Relaxed crystal structures

ScZrInB3 (P-3m1), relaxed in r2SCAN:
{"group": "P-3m1", "cell": {"a": 3.197, "c": 18.115}, "sites": [["Zr", "2c", 0, 0, 0.0973], ["Sc", "2c", 0, 0, 0.2872], ["B", "2d", "1/3", "2/3", -0.0001], ["B", "2d", "1/3", "2/3", 0.196], ["B", "2d", "1/3", "2/3", 0.8034], ["In", "2d", "1/3", "2/3", 0.4288]]}

ScZrInB3 (P-3m1), relaxed in r2SCAN:
{"group": "P-3m1", "cell": {"a": 3.173, "c": 18.368}, "sites": [["Sc", "2c", 0, 0, 0.0958], ["Zr", "2c", 0, 0, 0.2871], ["B", "2d", "1/3", "2/3", 0], ["B", "2d", "1/3", "2/3", 0.1922], ["B", "2d", "1/3", "2/3", 0.8076], ["In", "2d", "1/3", "2/3", 0.427]]}

ScZrCdB3 (P-3m1), relaxed in r2SCAN:
{"group": "P-3m1", "cell": {"a": 3.174, "c": 18.066}, "sites": [["Zr", "2c", 0, 0, 0.0978], ["Sc", "2c", 0, 0, 0.2902], ["B", "2d", "1/3", "2/3", -0.0001], ["B", "2d", "1/3", "2/3", 0.1973], ["B", "2d", "1/3", "2/3", 0.8024], ["Cd", "2d", "1/3", "2/3", 0.4309]]}

ScZrHgB3 (P-3m1), relaxed in r2SCAN:
{"group": "P-3m1", "cell": {"a": 3.191, "c": 17.792}, "sites": [["Zr", "2c", 0, 0, 0.0988], ["Sc", "2c", 0, 0, 0.2934], ["B", "2d", "1/3", "2/3", -0.0001], ["B", "2d", "1/3", "2/3", 0.1995], ["B", "2d", "1/3", "2/3", 0.7998], ["Hg", "2d", "1/3", "2/3", 0.4286]]}

ScZrHg2B3 (P-3m1), relaxed in r2SCAN:
{"group": "P-3m1", "cell": {"a": 3.201, "c": 22.941}, "sites": [["Zr", "2c", 0, 0, 0.0766], ["Sc", "2c", 0, 0, 0.2265], ["B", "2d", "1/3", "2/3", -0.0001], ["B", "2d", "1/3", "2/3", 0.1546], ["B", "2d", "1/3", "2/3", 0.8449], ["Hg", "2d", "1/3", "2/3", 0.3316], ["Hg", "2d", "1/3", "2/3", 0.5576]]}

Sc2Zr3Hg4B8 (P-3m1), relaxed in r2SCAN:
{"group": "P-3m1", "cell": {"a": 3.192, "c": 26.54}, "sites": [["Zr", "1a", 0, 0, 0], ["Zr", "2c", 0, 0, 0.1332], ["Sc", "2c", 0, 0, 0.2627], ["B", "2d", "1/3", "2/3", 0.0665], ["B", "2d", "1/3", "2/3", 0.9334], ["B", "2d", "1/3", "2/3", 0.2005], ["B", "2d", "1/3", "2/3", 0.799], ["Hg", "2d", "1/3", "2/3", 0.354], ["Hg", "2d", "1/3", "2/3", 0.55]]}

NaScZr2B5 (P-3m1), relaxed in r2SCAN:
{"group": "P-3m1", "cell": {"a": 3.178, "c": 27.137}, "sites": [["Zr", "2c", 0, 0, 0.0653], ["Zr", "2c", 0, 0, 0.1959], ["Sc", "2c", 0, 0, 0.3234], ["B", "2d", "1/3", "2/3", 0], ["B", "2d", "1/3", "2/3", 0.1306], ["B", "2d", "1/3", "2/3", 0.8694], ["B", "2d", "1/3", "2/3", 0.2621], ["B", "2d", "1/3", "2/3", 0.7379], ["Na", "2d", "1/3", "2/3", 0.4391]]}

ScZr2TlB5 (P-3m1), relaxed in r2SCAN:
{"group": "P-3m1", "cell": {"a": 3.195, "c": 25.367}, "sites": [["Zr", "2c", 0, 0, 0.0696], ["Zr", "2c", 0, 0, 0.209], ["Sc", "2c", 0, 0, 0.3442], ["B", "2d", "1/3", "2/3", -0.0001], ["B", "2d", "1/3", "2/3", 0.1392], ["B", "2d", "1/3", "2/3", 0.8606], ["B", "2d", "1/3", "2/3", 0.2794], ["B", "2d", "1/3", "2/3", 0.7202], ["Tl", "2d", "1/3", "2/3", 0.4464]]}

ScZr2TlB5 (R-3m), relaxed in r2SCAN:
{"group": "R-3m", "cell": {"a": 3.199, "c": 75.528}, "sites": [["Sc", "6c", 0, 0, 0.1156], ["Zr", "6c", 0, 0, 0.0234], ["Zr", "6c", 0, 0, 0.0701], ["Tl", "6c", 0, 0, 0.1842], ["B", "6c", 0, 0, 0.2396], ["B", "6c", 0, 0, 0.2866], ["B", "6c", 0, 0, 0.3333], ["B", "6c", 0, 0, 0.3801], ["B", "6c", 0, 0, 0.4272]]}

Sc2Zr3Hg4B8 (R-3m), relaxed in r2SCAN:
{"group": "R-3m", "cell": {"a": 3.192, "c": 79.492}, "sites": [["Zr", "3a", 0, 0, 0], ["Zr", "6c", 0, 0, 0.0445], ["Sc", "6c", 0, 0, 0.0877], ["Hg", "6c", 0, 0, 0.1504], ["Hg", "6c", 0, 0, 0.2152], ["B", "6c", 0, 0, 0.2664], ["B", "6c", 0, 0, 0.3111], ["B", "6c", 0, 0, 0.3556], ["B", "6c", 0, 0, 0.4004]]}

Sc3Zr4Hg4B12 (P-3m1), relaxed in r2SCAN:
{"group": "P-3m1", "cell": {"a": 3.182, "c": 33.616}, "sites": [["Sc", "1a", 0, 0, 0], ["Zr", "2c", 0, 0, 0.1053], ["Zr", "2c", 0, 0, 0.21], ["Sc", "2c", 0, 0, 0.3126], ["B", "2d", "1/3", "2/3", 0.0521], ["B", "2d", "1/3", "2/3", 0.9479], ["B", "2d", "1/3", "2/3", 0.1575], ["B", "2d", "1/3", "2/3", 0.8424], ["B", "2d", "1/3", "2/3", 0.2634], ["B", "2d", "1/3", "2/3", 0.7362], ["Hg", "2d", "1/3", "2/3", 0.3846], ["Hg", "2d", "1/3", "2/3", 0.5395]]}

Sc3Zr6Hg4B16 (P-3m1), relaxed in r2SCAN:
{"group": "P-3m1", "cell": {"a": 3.176, "c": 40.806}, "sites": [["Sc", "1a", 0, 0, 0], ["Zr", "2c", 0, 0, 0.0868], ["Zr", "2c", 0, 0, 0.1734], ["Zr", "2c", 0, 0, 0.2605], ["Sc", "2c", 0, 0, 0.3449], ["B", "2d", "1/3", "2/3", 0.043], ["B", "2d", "1/3", "2/3", 0.957], ["B", "2d", "1/3", "2/3", 0.1301], ["B", "2d", "1/3", "2/3", 0.8699], ["B", "2d", "1/3", "2/3", 0.2169], ["B", "2d", "1/3", "2/3", 0.783], ["B", "2d", "1/3", "2/3", 0.3043], ["B", "2d", "1/3", "2/3", 0.6954], ["Hg", "2d", "1/3", "2/3", 0.4045], ["Hg", "2d", "1/3", "2/3", 0.5327]]}

Sc3Zr6Hg4B16 (C2/m), relaxed in r2SCAN:
{"group": "C2/m", "cell": {"a": 5.497, "b": 3.174, "c": 41.846, "beta": 95.76}, "sites": [["Sc", "2a", 0, 0, 0], ["Zr", "4i", 0.065, 0, 0.0851], ["Zr", "4i", 0.1298, 0, 0.1701], ["Zr", "4i", 0.195, 0, 0.2555], ["Sc", "4i", 0.2583, 0, 0.3385], ["B", "4i", 0.3655, 0, 0.0422], ["B", "4i", 0.6989, 0, 0.0422], ["B", "4i", 0.4307, 0, 0.1276], ["B", "4i", 0.764, 0, 0.1276], ["B", "4i", 0.4957, 0, 0.2128], ["B", "4i", 0.829, 0, 0.2128], ["B", "4i", 0.5613, 0, 0.2987], ["B", "4i", 0.8945, 0, 0.2985], ["Hg", "4i", 0.9693, 0, 0.3968], ["Hg", "4i", 0.9936, 0, 0.4652]]}

Sc3Zr6Hg4B16 (P3m1), relaxed in r2SCAN:
{"group": "P3m1", "cell": {"a": 3.174, "c": 41.65}, "sites": [["Zr", "1a", 0, 0, 0], ["Zr", "1a", 0, 0, 0.0848], ["Sc", "1a", 0, 0, 0.1701], ["Zr", "1a", 0, 0, 0.2551], ["Sc", "1a", 0, 0, 0.3379], ["Sc", "1a", 0, 0, 0.6615], ["Zr", "1a", 0, 0, 0.7444], ["Zr", "1a", 0, 0, 0.8296], ["Zr", "1a", 0, 0, 0.9147], ["B", "1b", "1/3", "2/3", 0.0425], ["B", "1c", "2/3", "1/3", 0.0425], ["B", "1b", "1/3", "2/3", 0.1278], ["B", "1c", "2/3", "1/3", 0.1278], ["B", "1b", "1/3", "2/3", 0.2121], ["B", "1c", "2/3", "1/3", 0.2121], ["B", "1b", "1/3", "2/3", 0.2979], ["B", "1c", "2/3", "1/3", 0.2982], ["B", "1b", "1/3", "2/3", 0.7014], ["B", "1c", "2/3", "1/3", 0.7012], ["B", "1b", "1/3", "2/3", 0.787], ["B", "1c", "2/3", "1/3", 0.787], ["B", "1b", "1/3", "2/3", 0.8721], ["B", "1c", "2/3", "1/3", 0.8721], ["B", "1b", "1/3", "2/3", 0.9573], ["B", "1c", "2/3", "1/3", 0.9573], ["Hg", "1b", "1/3", "2/3", 0.3964], ["Hg", "1b", "1/3", "2/3", 0.4649], ["Hg", "1b", "1/3", "2/3", 0.5348], ["Hg", "1b", "1/3", "2/3", 0.6031]]}
